Relaxed point defects in CaZnO2 (Pnma)

Each is one defect in a periodic cell, named by the atoms that it adds and removes. Nearby atoms may have rearranged, and its site needn't be the most stable one. Unless it was free, the lattice is the bulk crystal's, which may come from another functional.

One Zn vacancy (Ca48O96Zn47, charge -2), relaxed in r2SCAN:
191
Lattice="0 9.5508 -10.7088 0 9.5508 10.7088 11.1568 9.5508 0" pbc="T T T"
Zn 3.492 13.516 -9.515
Zn 9.09 16.716 -9.517
Ca 6.271 15.119 -9.184
Ca 0.688 8.825 -9.093
O 2.224 10.347 -8.172
O 2.174 13.549 -8.075
O 7.764 16.72 -8.087
O 10.429 19.898 -8.129
O 4.955 13.529 -7.977
O 10.55 16.701 -7.973
Ca 3.369 11.905 -6.851
Ca 3.489 15.12 -6.863
Ca 9.062 15.134 -6.868
Ca 9.128 18.355 -6.89
Zn 0.726 7.164 -6.529
Zn 0.726 13.53 -6.529
Zn 6.254 13.521 -6.521
Zn 6.314 16.719 -6.543
O 6.964 11.937 -5.552
O 6.956 15.121 -5.556
O 1.378 15.162 -5.55
O 6.936 18.302 -5.543
O 1.403 8.611 -5.429
O 1.403 12.083 -5.428
O 9.788 13.534 -5.155
O 9.797 16.712 -5.151
O 4.218 10.347 -5.145
O 4.257 13.551 -5.144
O 4.204 16.724 -5.144
O 9.719 19.898 -5.107
Zn 10.69 18.344 -4.37
Zn 10.691 21.451 -4.37
Zn 4.872 8.749 -4.159
Zn 4.872 11.944 -4.159
Zn 10.487 15.127 -4.185
Zn 4.908 15.151 -4.167
Zn 4.897 18.315 -4.174
Ca 2.091 10.347 -3.946
Ca 2.136 7.138 -3.812
Ca 7.676 10.347 -3.833
Ca 7.685 13.538 -3.837
Ca 2.136 13.556 -3.812
Ca 2.111 16.726 -3.836
Ca 7.73 16.743 -3.836
Ca 7.74 19.898 -3.823
O 0.632 5.567 -2.727
O 0.613 8.764 -2.715
O 6.206 8.751 -2.726
O 0.614 11.93 -2.715
O 6.206 11.942 -2.726
O 0.632 15.127 -2.727
O 6.216 15.131 -2.725
O 6.188 18.306 -2.723
O 6.188 21.489 -2.723
O 3.432 5.546 -2.608
O 3.425 8.752 -2.622
O 3.425 11.942 -2.622
O 8.984 11.941 -2.649
O 3.432 15.148 -2.608
O 8.999 15.115 -2.624
O 3.4 18.313 -2.613
O 8.974 18.293 -2.58
O 8.973 21.502 -2.579
Ca 10.439 19.898 -1.571
Ca 4.901 7.16 -1.512
Ca 4.893 10.347 -1.517
Ca 10.463 10.347 -1.518
Ca 4.901 13.533 -1.512
Ca 10.473 13.538 -1.518
Ca 4.896 16.72 -1.513
Ca 10.461 16.741 -1.545
Ca 4.89 19.898 -1.524
Ca 10.461 23.055 -1.545
Ca 10.474 26.257 -1.518
Zn 2.093 5.568 -1.184
Zn 7.696 8.743 -1.167
Zn 2.067 8.771 -1.219
Zn 2.068 11.922 -1.219
Zn 7.696 11.95 -1.167
Zn 2.093 15.126 -1.183
Zn 7.674 15.129 -1.186
Zn 2.07 18.31 -1.174
Zn 7.65 18.309 -1.177
Zn 7.649 21.487 -1.177
O 1.428 3.981 -0.195
O 6.979 7.149 -0.206
O 1.439 7.167 -0.209
O 1.445 10.347 -0.188
O 6.995 10.347 -0.208
O 1.44 13.526 -0.209
O 6.979 13.544 -0.206
O 1.428 16.713 -0.195
O 6.997 16.712 -0.187
O 1.358 19.898 -0.242
O 6.983 19.898 -0.184
O 6.996 23.084 -0.188
O 9.663 8.725 0.128
O 9.663 11.969 0.129
O 4.165 5.567 0.215
O 4.182 8.754 0.213
O 4.182 11.939 0.213
O 4.165 15.127 0.214
O 9.738 15.127 0.203
O 4.191 18.3 0.192
O 9.76 18.305 0.226
O 4.192 21.495 0.193
O 9.76 21.491 0.226
O 9.738 24.668 0.202
Zn 3.503 7.165 1.187
Zn 3.5 10.347 1.188
Zn 9.059 10.347 1.167
Zn 3.503 13.529 1.187
Zn 9.09 13.528 1.192
Zn 3.491 16.729 1.194
Zn 9.075 16.715 1.191
Zn 3.541 19.897 1.175
Zn 9.085 19.898 1.186
Zn 9.075 23.08 1.191
Ca 0.695 5.558 1.513
Ca 0.695 8.753 1.505
Ca 6.275 8.757 1.523
Ca 0.695 11.94 1.505
Ca 6.275 11.936 1.523
Ca 0.694 15.135 1.513
Ca 6.271 15.125 1.525
Ca 6.268 18.306 1.536
Ca 6.268 21.489 1.536
Ca 0.689 2.318 1.616
O 2.181 7.166 2.621
O 2.172 10.347 2.624
O 7.692 10.347 2.631
O 2.181 13.528 2.621
O 7.764 13.525 2.622
O 2.174 16.695 2.634
O 7.751 16.711 2.634
O 7.765 19.897 2.628
O 7.751 23.083 2.633
O 4.972 7.161 2.743
O 4.944 10.347 2.744
O 4.973 13.532 2.743
O 10.55 13.543 2.736
O 4.955 16.715 2.732
O 10.544 16.714 2.73
O 4.983 19.897 2.747
O 10.547 19.898 2.735
O 10.544 23.081 2.73
Ca 3.486 8.757 3.842
Ca 3.486 11.937 3.842
Ca 9.128 11.889 3.818
Ca 3.489 15.124 3.845
Ca 9.062 15.11 3.841
Ca 9.058 18.303 3.838
Ca 9.058 21.492 3.838
Ca 3.368 18.34 3.858
Zn 0.713 7.174 4.159
Zn 0.716 10.347 4.162
Zn 6.309 10.347 4.166
Zn 0.713 13.521 4.159
Zn 6.314 13.526 4.166
Zn 6.254 16.723 4.188
Zn 6.272 19.897 4.185
O 1.38 8.762 5.149
O 1.38 11.932 5.149
O 6.936 11.942 5.166
O 1.378 15.083 5.159
O 6.956 15.123 5.153
O 6.964 18.307 5.157
O 4.191 10.347 5.568
O 4.203 13.521 5.565
O 9.797 13.532 5.558
O 4.257 16.694 5.564
O 9.788 16.711 5.554
O 9.788 19.898 5.55
Zn 4.897 11.93 6.535
Zn 4.907 15.094 6.542
Zn 10.487 15.118 6.524
Zn 10.442 18.305 6.543
Zn 10.442 21.49 6.543
Ca 2.101 10.347 6.876
Ca 2.111 13.518 6.873
Ca 7.729 13.501 6.873
Ca 7.684 16.706 6.871
O 0.616 8.749 7.969
O 0.616 11.945 7.97
O 6.215 15.113 7.984
O 3.4 11.932 8.097
O 8.999 15.129 8.084
O 8.984 18.304 8.06
Ca 4.896 13.524 9.195
Zn 2.069 11.935 9.536
Zn 7.674 15.115 9.522
